Relaxed crystal structures

Ge3N4 (P31c), relaxed in r2SCAN:
{"group": "P31c", "cell": {"a": 8.215, "c": 5.94}, "sites": [["Ge", "6c", 0.0823, 0.5115, 0], ["Ge", "6c", 0.0859, 0.8326, 0.2963], ["N", "2a", 0, 0, 0.2972], ["N", "2b", "1/3", "2/3", 0.9391], ["N", "6c", 0.0032, 0.6835, 0.0428], ["N", "6c", 0.0447, 0.3884, 0.2722]]}

Ge3N4 (Fd-3m), relaxed in r2SCAN:
{"group": "Fd-3m", "origin": 2, "cell": {"a": 8.215}, "sites": [["Ge", "8a", 0.125, 0.125, 0.125], ["Ge", "16d", 0.5, 0.5, 0.5], ["N", "32e", 0.2581, 0.2581, 0.2581]]}

Ge3N4 (P-43m), relaxed in r2SCAN:
{"group": "P-43m", "cell": {"a": 4.338}, "sites": [["Ge", "3c", 0, 0.5, 0.5], ["N", "4e", 0.2558, 0.2558, 0.2558]]}

Ge3N4 (P21/m), relaxed in r2SCAN:
{"group": "P2_1/m", "cell": {"a": 6.372, "b": 3.094, "c": 9.874, "beta": 107.94}, "sites": [["Ge", "2e", 0.7724, 0.25, 0.8922], ["Ge", "2e", 0.6986, 0.25, 0.209], ["Ge", "2e", 0.2016, 0.25, 0.4861], ["N", "2e", 0.8709, 0.25, 0.0905], ["N", "2e", 0.1103, 0.25, 0.1608], ["N", "2e", 0.4738, 0.25, 0.8278], ["N", "2e", 0.8674, 0.25, 0.3962]]}

Ge3N4 (Imma), relaxed in r2SCAN:
{"group": "Imma", "cell": {"a": 5.812, "b": 11.746, "c": 8.17}, "sites": [["Ge", "4a", 0, 0, 0], ["Ge", "4e", 0, 0.25, 0.9746], ["Ge", "8g", 0.25, 0.124, 0.25], ["Ge", "8h", 0, 0.1205, 0.6217], ["N", "4e", 0, 0.25, 0.2269], ["N", "4e", 0, 0.25, 0.7439], ["N", "8h", 0, 0.0102, 0.2434], ["N", "16j", 0.2328, 0.1244, 0.0084]]}

Ge3N4 (Fddd), relaxed in r2SCAN:
{"group": "Fddd", "origin": 1, "cell": {"a": 9.681, "b": 5.136, "c": 16.118}, "sites": [["Ge", "8a", 0, 0, 0], ["Ge", "16g", 0, 0, 0.6216], ["N", "32h", 0.0906, 0.7709, 0.0664]]}

Ge3N4 (Cmcm), relaxed in r2SCAN:
{"group": "Cmcm", "cell": {"a": 2.845, "b": 9.492, "c": 9.603}, "sites": [["Ge", "4c", 0, 0.387, 0.25], ["Ge", "8f", 0, 0.1294, 0.0692], ["N", "4b", 0, 0.5, 0], ["N", "4c", 0, 0.0295, 0.25], ["N", "8f", 0, 0.2243, 0.6156]]}

Ge3N4 (I-43d), relaxed in r2SCAN:
{"group": "I-43d", "cell": {"a": 6.805}, "sites": [["Ge", "12b", 0.875, 0, 0.25], ["N", "16c", 0.2773, 0.2773, 0.2773]]}

Ge3N4 (Cm), relaxed in r2SCAN:
{"group": "Cm", "cell": {"a": 26.396, "b": 3.072, "c": 5.095, "beta": 96.02}, "sites": [["Ge", "2a", 0, 0, 0], ["Ge", "2a", 0.5498, 0, 0.5263], ["Ge", "2a", 0.6427, 0, 0.5125], ["Ge", "2a", 0.1937, 0, 0.0402], ["Ge", "2a", 0.2871, 0, 0.1311], ["Ge", "2a", 0.8345, 0, 0.6563], ["N", "2a", 0.5173, 0, 0.1837], ["N", "2a", 0.0307, 0, 0.6902], ["N", "2a", 0.164, 0, 0.3559], ["N", "2a", 0.6722, 0, 0.8607], ["N", "2a", 0.8105, 0, 0.3041], ["N", "2a", 0.3125, 0, 0.8051], ["N", "2a", 0.9102, 0, 0.6906], ["N", "2a", 0.9255, 0, 0.9248]]}
